Relaxed structures from a DFT study of the fcc Ir(111) / CsCl-type RuAl(110) junction

They can include metastable forms and reference structures, such as a clean host or a free molecule. Learned potentials proposed many of the starting structures, and made any amorphous part.

The stack (40 Al, 75 Ir and 40 Ru atoms), relaxed in r2SCAN under constraints:
155
Lattice="7.2501 0 0 2.5023 13.5636 0 0 0 33" pbc="T T F"
Ir 4.132 0.622 6.5
Ir 6.716 1.527 6.5
Ir 2.049 2.431 6.5
Ir 4.633 3.335 6.5
Ir 7.216 4.239 6.5
Ir 2.55 5.144 6.5
Ir 5.133 6.048 6.5
Ir 7.717 6.952 6.5
Ir 3.05 7.856 6.5
Ir 5.634 8.761 6.5
Ir 8.217 9.665 6.5
Ir 3.551 10.569 6.5
Ir 6.134 11.473 6.5
Ir 8.718 12.378 6.5
Ir 4.051 13.282 6.5
Ir 5.689 0.317 8.706
Ir 1.023 1.221 8.706
Ir 3.606 2.126 8.706
Ir 6.19 3.03 8.706
Ir 1.523 3.934 8.706
Ir 4.106 4.838 8.706
Ir 6.69 5.743 8.706
Ir 2.023 6.647 8.706
Ir 4.607 7.551 8.706
Ir 7.19 8.455 8.706
Ir 2.524 9.359 8.706
Ir 5.107 10.264 8.706
Ir 7.691 11.168 8.706
Ir 3.024 12.072 8.706
Ir 5.608 12.976 8.706
Ir 7.24 0.013 10.904
Ir 2.582 0.916 10.899
Ir 5.149 1.818 10.904
Ir 7.741 2.715 10.891
Ir 3.063 3.625 10.896
Ir 5.655 4.518 10.881
Ir 8.233 5.433 10.883
Ir 3.577 6.33 10.881
Ir 6.155 7.245 10.881
Ir 1.506 8.145 10.883
Ir 4.086 9.056 10.891
Ir 6.675 9.959 10.886
Ir 2.014 10.868 10.896
Ir 4.584 11.77 10.897
Ir 7.177 12.675 10.899
Ir 4.134 0.598 13.135
Ir 6.699 1.508 13.116
Ir 2.031 2.409 13.129
Ir 4.605 3.316 13.109
Ir 7.189 4.206 13.103
Ir 2.529 5.129 13.08
Ir 5.116 6.008 13.091
Ir 7.718 6.936 13.054
Ir 3.065 7.829 13.101
Ir 5.654 8.752 13.07
Ir 8.254 9.654 13.092
Ir 3.573 10.56 13.108
Ir 6.161 11.466 13.096
Ir 8.736 12.358 13.129
Ir 4.057 13.271 13.113
Ir 6.66 5.771 15.231
Ir 7.209 8.466 15.228
Ir 1.005 1.258 15.297
Ir 6.127 3.093 15.325
Ir 1.474 3.971 15.303
Ir 4.023 4.904 15.338
Ir 1.966 6.683 15.288
Ir 4.651 7.557 15.258
Ir 2.629 9.335 15.339
Ir 5.174 10.248 15.294
Ir 7.793 11.131 15.332
Ir 5.675 12.952 15.298
Ir 5.712 0.327 15.43
Ir 3.573 2.139 15.39
Ir 3.098 12.074 15.399
Ru 2.089 0.32 17.488
Ru 6.974 1.966 17.51
Al 2.159 2.829 17.55
Ru 4.619 3.641 17.518
Al 7.035 4.528 17.52
Ru 2.252 5.336 17.504
Ru 6.999 7.089 17.479
Ru 4.439 8.861 17.5
Al 6.902 9.657 17.539
Ru 2.052 10.56 17.525
Ru 6.953 12.236 17.512
Al 4.529 1.156 17.598
Al 4.6 6.254 17.565
Al 2.114 7.947 17.588
Al 4.516 11.367 17.56
Al 9.397 13.044 17.601
Ru 0.93 3.703 19.633
Ru 5.777 5.399 19.632
Al 5.765 7.954 19.638
Ru 8.178 8.812 19.644
Ru 5.764 10.504 19.637
Ru 5.716 0.322 19.68
Al 0.899 1.166 19.719
Ru 3.32 2.008 19.662
Al 5.76 2.858 19.716
Al 3.364 4.55 19.701
Al 8.196 6.253 19.653
Ru 3.356 7.1 19.652
Al 3.336 9.655 19.7
Al 8.179 11.353 19.723
Ru 3.366 12.198 19.665
Al 5.786 13.041 19.722
Ru 2.093 0.319 21.817
Al 4.517 1.169 21.803
Ru 6.945 2.017 21.813
Al 2.118 2.866 21.794
Ru 4.542 3.713 21.807
Al 6.968 4.558 21.785
Ru 2.132 5.411 21.796
Al 4.56 6.249 21.788
Ru 6.972 7.102 21.785
Al 2.138 7.95 21.789
Ru 4.565 8.789 21.795
Al 6.975 9.645 21.788
Ru 2.152 10.489 21.811
Al 4.573 11.336 21.795
Ru 6.996 12.185 21.817
Al 9.422 13.035 21.803
Ru 5.722 0.321 23.917
Al 0.894 1.169 23.917
Ru 3.316 2.016 23.917
Al 5.738 2.864 23.917
Ru 0.91 3.712 23.917
Al 3.332 4.56 23.917
Ru 5.754 5.407 23.917
Al 8.176 6.255 23.917
Ru 3.348 7.103 23.917
Al 5.77 7.95 23.917
Ru 8.192 8.798 23.917
Al 3.364 9.646 23.917
Ru 5.786 10.494 23.917
Al 8.208 11.341 23.917
Ru 3.38 12.189 23.917
Al 5.802 13.037 23.917
Ru 2.097 0.321 26.044
Al 4.519 1.169 26.044
Ru 6.941 2.016 26.044
Al 2.113 2.864 26.044
Ru 4.535 3.712 26.044
Al 6.957 4.56 26.044
Ru 2.129 5.407 26.044
Al 4.551 6.255 26.044
Ru 6.973 7.103 26.044
Al 2.145 7.95 26.044
Ru 4.567 8.798 26.044
Al 6.989 9.646 26.044
Ru 2.161 10.494 26.044
Al 4.583 11.341 26.044
Ru 7.005 12.189 26.044
Al 9.427 13.037 26.044

The stack (40 Al, 75 Ir and 40 Ru atoms), relaxed in r2SCAN under constraints:
155
Lattice="7.2501 0 0 2.5023 13.5636 0 0 0 33" pbc="T T F"
Ir 4.132 0.622 6.5
Ir 6.716 1.527 6.5
Ir 2.049 2.431 6.5
Ir 4.633 3.335 6.5
Ir 7.216 4.239 6.5
Ir 2.55 5.144 6.5
Ir 5.133 6.048 6.5
Ir 7.717 6.952 6.5
Ir 3.05 7.856 6.5
Ir 5.634 8.761 6.5
Ir 8.217 9.665 6.5
Ir 3.551 10.569 6.5
Ir 6.134 11.473 6.5
Ir 8.718 12.378 6.5
Ir 4.051 13.282 6.5
Ir 5.689 0.317 8.706
Ir 1.023 1.221 8.706
Ir 3.606 2.126 8.706
Ir 6.19 3.03 8.706
Ir 1.523 3.934 8.706
Ir 4.106 4.838 8.706
Ir 6.69 5.743 8.706
Ir 2.023 6.647 8.706
Ir 4.607 7.551 8.706
Ir 7.19 8.455 8.706
Ir 2.524 9.359 8.706
Ir 5.107 10.264 8.706
Ir 7.691 11.168 8.706
Ir 3.024 12.072 8.706
Ir 5.608 12.976 8.706
Ir 7.242 0.012 10.902
Ir 2.583 0.918 10.901
Ir 5.151 1.811 10.895
Ir 7.742 2.718 10.892
Ir 3.061 3.625 10.894
Ir 5.653 4.516 10.88
Ir 8.235 5.428 10.889
Ir 3.572 6.328 10.881
Ir 6.16 7.248 10.884
Ir 1.508 8.145 10.886
Ir 4.081 9.057 10.89
Ir 6.683 9.963 10.88
Ir 2.012 10.865 10.899
Ir 4.587 11.77 10.895
Ir 7.179 12.676 10.898
Ir 4.138 0.6 13.136
Ir 6.705 1.512 13.106
Ir 2.035 2.409 13.13
Ir 4.609 3.315 13.092
Ir 7.204 4.217 13.1
Ir 2.531 5.128 13.109
Ir 5.125 6.02 13.062
Ir 7.729 6.93 13.055
Ir 3.064 7.828 13.101
Ir 5.657 8.755 13.062
Ir 8.246 9.643 13.105
Ir 3.575 10.567 13.103
Ir 6.162 11.462 13.097
Ir 8.736 12.359 13.127
Ir 4.058 13.272 13.11
Ir 6.655 5.777 15.248
Ir 4.624 7.565 15.232
Ir 1.007 1.249 15.291
Ir 6.121 3.073 15.292
Ir 4.053 4.876 15.27
Ir 7.178 8.449 15.252
Ir 2.609 9.358 15.311
Ir 5.16 10.252 15.292
Ir 7.787 11.128 15.335
Ir 5.671 12.948 15.297
Ir 5.712 0.324 15.425
Ir 3.582 2.141 15.39
Ir 1.475 3.969 15.392
Ir 1.955 6.698 15.407
Ir 3.09 12.079 15.395
Ru 4.538 6.239 17.43
Ru 2.076 0.294 17.489
Ru 6.937 1.962 17.499
Al 2.115 2.74 17.54
Ru 4.531 3.661 17.513
Al 6.878 4.487 17.467
Al 2.147 5.367 17.503
Ru 7.117 7.033 17.528
Ru 4.509 8.852 17.488
Ru 2.078 10.597 17.524
Ru 6.96 12.234 17.512
Al 4.514 1.134 17.603
Al 2.156 8.076 17.57
Al 6.955 9.651 17.554
Al 4.532 11.374 17.568
Al 9.391 13.06 17.608
Ru 0.933 3.785 19.545
Ru 5.744 5.432 19.587
Ru 3.369 7.076 19.584
Al 5.788 7.976 19.635
Ru 5.775 10.515 19.635
Ru 5.719 0.338 19.688
Al 0.893 1.202 19.712
Ru 3.31 2.02 19.654
Al 5.757 2.874 19.707
Ru 8.211 8.827 19.656
Al 3.357 9.667 19.696
Al 8.187 11.366 19.726
Ru 3.369 12.217 19.671
Al 5.789 13.052 19.725
Al 3.38 4.527 19.754
Al 8.153 6.314 19.774
Ru 2.089 0.339 21.815
Al 4.513 1.186 21.803
Ru 6.948 2.037 21.81
Al 2.118 2.891 21.786
Ru 4.561 3.724 21.813
Al 6.979 4.58 21.792
Ru 2.138 5.431 21.793
Al 4.553 6.262 21.785
Ru 6.948 7.126 21.808
Al 2.136 7.966 21.806
Ru 4.56 8.801 21.785
Al 6.978 9.666 21.794
Ru 2.156 10.508 21.813
Al 4.577 11.349 21.797
Ru 6.995 12.204 21.818
Al 9.422 13.051 21.807
Ru 5.721 0.338 23.92
Al 0.893 1.186 23.92
Ru 3.315 2.034 23.92
Al 5.737 2.882 23.92
Ru 0.909 3.729 23.92
Al 3.331 4.577 23.92
Ru 5.753 5.425 23.92
Al 8.175 6.273 23.92
Ru 3.347 7.12 23.92
Al 5.769 7.968 23.92
Ru 8.191 8.816 23.92
Al 3.363 9.663 23.92
Ru 5.785 10.511 23.92
Al 8.207 11.359 23.92
Ru 3.379 12.207 23.92
Al 5.801 13.054 23.92
Ru 2.096 0.338 26.047
Al 4.518 1.186 26.047
Ru 6.94 2.034 26.047
Al 2.112 2.882 26.047
Ru 4.534 3.729 26.047
Al 6.956 4.577 26.047
Ru 2.128 5.425 26.047
Al 4.55 6.273 26.047
Ru 6.972 7.12 26.047
Al 2.144 7.968 26.047
Ru 4.566 8.816 26.047
Al 6.988 9.663 26.047
Ru 2.16 10.511 26.047
Al 4.582 11.359 26.047
Ru 7.004 12.207 26.047
Al 9.426 13.054 26.047

The stack (40 Al, 74 Ir and 40 Ru atoms), relaxed in r2SCAN under constraints:
154
Lattice="7.2501 0 0 2.5023 13.5636 0 0 0 33" pbc="T T F"
Ir 4.132 0.622 6.5
Ir 6.716 1.527 6.5
Ir 2.049 2.431 6.5
Ir 4.633 3.335 6.5
Ir 7.216 4.239 6.5
Ir 2.55 5.144 6.5
Ir 5.133 6.048 6.5
Ir 7.717 6.952 6.5
Ir 3.05 7.856 6.5
Ir 5.634 8.761 6.5
Ir 8.217 9.665 6.5
Ir 3.551 10.569 6.5
Ir 6.134 11.473 6.5
Ir 8.718 12.378 6.5
Ir 4.051 13.282 6.5
Ir 5.689 0.317 8.706
Ir 1.023 1.221 8.706
Ir 3.606 2.126 8.706
Ir 6.19 3.03 8.706
Ir 1.523 3.934 8.706
Ir 4.106 4.838 8.706
Ir 6.69 5.743 8.706
Ir 2.023 6.647 8.706
Ir 4.607 7.551 8.706
Ir 7.19 8.455 8.706
Ir 2.524 9.359 8.706
Ir 5.107 10.264 8.706
Ir 7.691 11.168 8.706
Ir 3.024 12.072 8.706
Ir 5.608 12.976 8.706
Ir 0.018 0.021 10.887
Ir 2.585 0.915 10.892
Ir 5.176 1.825 10.895
Ir 7.742 2.724 10.896
Ir 3.085 3.628 10.893
Ir 5.648 4.537 10.902
Ir 8.238 5.436 10.897
Ir 3.561 6.342 10.897
Ir 6.155 7.235 10.883
Ir 8.725 8.152 10.884
Ir 4.078 9.041 10.889
Ir 6.655 9.953 10.889
Ir 2.002 10.857 10.882
Ir 4.586 11.765 10.889
Ir 7.177 12.666 10.884
Ir 4.159 0.609 13.083
Ir 6.737 1.508 13.115
Ir 2.051 2.421 13.103
Ir 4.635 3.309 13.124
Ir 7.197 4.22 13.105
Ir 2.529 5.114 13.119
Ir 5.115 6.048 13.118
Ir 7.67 6.95 13.128
Ir 3 7.847 13.083
Ir 5.642 8.713 13.126
Ir 8.197 9.628 13.09
Ir 3.561 10.529 13.104
Ir 6.16 11.44 13.077
Ir 8.758 12.367 13.074
Ir 4.072 13.263 13.105
Ir 7.709 11.206 15.205
Ir 5.806 0.273 15.305
Ir 3.668 2.094 15.274
Ir 1.483 3.971 15.28
Ir 6.628 5.819 15.311
Ir 1.97 6.69 15.27
Ir 4.513 7.599 15.312
Ir 2.436 9.375 15.266
Ir 5.181 10.245 15.252
Ir 3.149 12.026 15.327
Ir 5.69 12.961 15.297
Ir 1.096 1.223 15.388
Ir 6.196 3.034 15.413
Ir 4.057 4.847 15.37
Ru 7.461 9.782 17.305
Al 7.515 7.239 17.375
Al 2.477 0.49 17.543
Ru 4.918 1.361 17.482
Ru 2.558 3.005 17.46
Ru 7.444 4.657 17.491
Al 2.636 5.518 17.515
Ru 5.112 6.351 17.476
Ru 2.697 8.033 17.463
Al 5.06 8.952 17.524
Al 2.58 10.632 17.541
Ru 4.91 11.545 17.48
Al 7.355 12.364 17.52
Ru 2.518 13.247 17.499
Al 7.363 2.169 17.578
Al 4.997 3.852 17.571
Ru 1.324 1.314 19.635
Ru 6.176 3.001 19.647
Ru 3.781 4.692 19.625
Ru 1.381 6.391 19.571
Ru 6.249 8.069 19.561
Al 8.647 8.935 19.595
Ru 3.818 9.777 19.609
Al 6.231 10.616 19.579
Ru 8.627 11.477 19.581
Ru 6.22 13.179 19.612
Al 6.135 0.463 19.689
Al 3.744 2.157 19.685
Al 1.362 3.848 19.686
Al 6.218 5.533 19.683
Al 3.824 7.23 19.659
Al 3.786 12.33 19.669
Al 2.574 5.552 21.745
Al 7.427 7.239 21.738
Ru 2.59 8.093 21.75
Al 5.024 8.923 21.735
Ru 7.43 9.779 21.736
Al 2.594 10.63 21.74
Al 7.439 12.319 21.744
Al 2.526 0.45 21.759
Ru 4.95 1.301 21.776
Al 7.379 2.149 21.765
Ru 2.554 3.001 21.777
Al 4.978 3.85 21.763
Ru 7.407 4.698 21.773
Ru 5 6.394 21.763
Ru 5.027 11.462 21.75
Ru 2.608 13.163 21.766
Al 6.165 0.457 23.872
Ru 1.336 1.304 23.872
Al 3.759 2.152 23.872
Ru 6.181 3 23.872
Al 1.353 3.848 23.872
Ru 3.775 4.695 23.872
Al 6.197 5.543 23.872
Ru 1.369 6.391 23.872
Al 3.791 7.238 23.872
Ru 6.213 8.086 23.872
Al 8.635 8.934 23.872
Ru 3.807 9.782 23.872
Al 6.229 10.629 23.872
Ru 8.651 11.477 23.872
Al 3.823 12.325 23.872
Ru 6.245 13.172 23.872
Al 2.539 0.457 25.999
Ru 4.962 1.304 25.999
Al 7.384 2.152 25.999
Ru 2.556 3 25.999
Al 4.978 3.848 25.999
Ru 7.4 4.695 25.999
Al 2.572 5.543 25.999
Ru 4.994 6.391 25.999
Al 7.416 7.238 25.999
Ru 2.588 8.086 25.999
Al 5.01 8.934 25.999
Ru 7.432 9.782 25.999
Al 2.604 10.629 25.999
Ru 5.026 11.477 25.999
Al 7.448 12.325 25.999
Ru 2.62 13.172 25.999

One of the parted halves (75 Ir atoms), relaxed in r2SCAN with the first 30 atoms held:
75
Lattice="7.2501 0 0 2.5023 13.5636 0 0 0 33" pbc="T T F"
Ir 4.132 0.622 6.5
Ir 6.716 1.527 6.5
Ir 2.049 2.431 6.5
Ir 4.633 3.335 6.5
Ir 7.216 4.239 6.5
Ir 2.55 5.144 6.5
Ir 5.133 6.048 6.5
Ir 7.717 6.952 6.5
Ir 3.05 7.856 6.5
Ir 5.634 8.761 6.5
Ir 8.217 9.665 6.5
Ir 3.551 10.569 6.5
Ir 6.134 11.473 6.5
Ir 8.718 12.378 6.5
Ir 4.051 13.282 6.5
Ir 5.689 0.317 8.706
Ir 1.023 1.221 8.706
Ir 3.606 2.126 8.706
Ir 6.19 3.03 8.706
Ir 1.523 3.934 8.706
Ir 4.106 4.838 8.706
Ir 6.69 5.743 8.706
Ir 2.023 6.647 8.706
Ir 4.607 7.551 8.706
Ir 7.19 8.455 8.706
Ir 2.524 9.359 8.706
Ir 5.107 10.264 8.706
Ir 7.691 11.168 8.706
Ir 3.024 12.072 8.706
Ir 5.608 12.976 8.706
Ir 7.246 0.013 10.9
Ir 2.579 0.917 10.9
Ir 5.163 1.821 10.901
Ir 7.747 2.726 10.901
Ir 3.08 3.63 10.9
Ir 5.664 4.534 10.9
Ir 8.248 5.438 10.9
Ir 3.581 6.343 10.901
Ir 6.165 7.247 10.901
Ir 8.748 8.151 10.901
Ir 4.081 9.055 10.901
Ir 6.665 9.959 10.901
Ir 9.248 10.863 10.901
Ir 4.582 11.768 10.901
Ir 7.165 12.672 10.901
Ir 4.136 0.613 13.106
Ir 6.719 1.517 13.106
Ir 2.053 2.422 13.106
Ir 4.637 3.325 13.106
Ir 7.22 4.23 13.105
Ir 2.554 5.134 13.106
Ir 5.138 6.038 13.106
Ir 7.722 6.942 13.106
Ir 3.055 7.847 13.106
Ir 5.638 8.751 13.106
Ir 8.221 9.655 13.106
Ir 3.555 10.559 13.106
Ir 6.138 11.463 13.106
Ir 8.721 12.368 13.106
Ir 4.054 13.272 13.105
Ir 5.695 0.307 15.259
Ir 1.028 1.211 15.259
Ir 3.612 2.114 15.259
Ir 6.197 3.02 15.259
Ir 1.53 3.923 15.259
Ir 4.114 4.827 15.259
Ir 6.698 5.732 15.259
Ir 2.031 6.636 15.259
Ir 4.615 7.539 15.259
Ir 7.198 8.444 15.259
Ir 2.531 9.348 15.259
Ir 5.114 10.253 15.26
Ir 7.698 11.157 15.259
Ir 3.03 12.062 15.259
Ir 5.614 12.965 15.258

One of the parted halves (40 Al and 40 Ru atoms), relaxed in r2SCAN with the first 32 atoms held:
80
Lattice="7.2501 0 0 2.5023 13.5636 0 0 0 33" pbc="T T F"
Ru 5.722 0.321 23.917
Al 0.894 1.169 23.917
Ru 3.316 2.016 23.917
Al 5.738 2.864 23.917
Ru 0.91 3.712 23.917
Al 3.332 4.56 23.917
Ru 5.754 5.407 23.917
Al 8.176 6.255 23.917
Ru 3.348 7.103 23.917
Al 5.77 7.95 23.917
Ru 8.192 8.798 23.917
Al 3.364 9.646 23.917
Ru 5.786 10.494 23.917
Al 8.208 11.341 23.917
Ru 3.38 12.189 23.917
Al 5.802 13.037 23.917
Ru 2.097 0.321 26.044
Al 4.519 1.169 26.044
Ru 6.941 2.016 26.044
Al 2.113 2.864 26.044
Ru 4.535 3.712 26.044
Al 6.957 4.56 26.044
Ru 2.129 5.407 26.044
Al 4.551 6.255 26.044
Ru 6.973 7.103 26.044
Al 2.145 7.95 26.044
Ru 4.567 8.798 26.044
Al 6.989 9.646 26.044
Ru 2.161 10.494 26.044
Al 4.583 11.341 26.044
Ru 7.005 12.189 26.044
Al 9.427 13.037 26.044
Ru 2.096 0.321 17.563
Al 4.518 1.167 17.579
Ru 6.94 2.016 17.564
Al 2.113 2.864 17.579
Ru 4.535 3.711 17.563
Al 6.957 4.559 17.58
Ru 2.129 5.407 17.563
Al 4.551 6.255 17.579
Ru 6.973 7.102 17.563
Al 2.145 7.951 17.58
Ru 4.567 8.798 17.562
Al 6.988 9.645 17.579
Ru 2.161 10.493 17.563
Al 4.583 11.341 17.579
Ru 7.005 12.188 17.563
Al 9.426 13.036 17.58
Ru 5.721 0.32 19.689
Al 0.893 1.168 19.68
Ru 3.315 2.015 19.689
Al 5.737 2.863 19.68
Ru 0.909 3.711 19.689
Al 3.332 4.558 19.68
Ru 5.753 5.406 19.689
Al 8.175 6.254 19.68
Ru 3.347 7.102 19.689
Al 5.769 7.95 19.679
Ru 8.191 8.797 19.689
Al 3.364 9.645 19.679
Ru 5.785 10.493 19.689
Al 8.208 11.341 19.679
Ru 3.379 12.188 19.689
Al 5.802 13.036 19.679
Ru 2.097 0.32 21.8
Al 4.519 1.168 21.803
Ru 6.941 2.016 21.8
Al 2.113 2.864 21.803
Ru 4.535 3.712 21.8
Al 6.957 4.559 21.803
Ru 2.129 5.407 21.8
Al 4.551 6.255 21.803
Ru 6.973 7.102 21.8
Al 2.145 7.95 21.803
Ru 4.567 8.798 21.8
Al 6.989 9.646 21.803
Ru 2.161 10.493 21.8
Al 4.583 11.341 21.803
Ru 7.005 12.189 21.8
Al 9.427 13.036 21.803
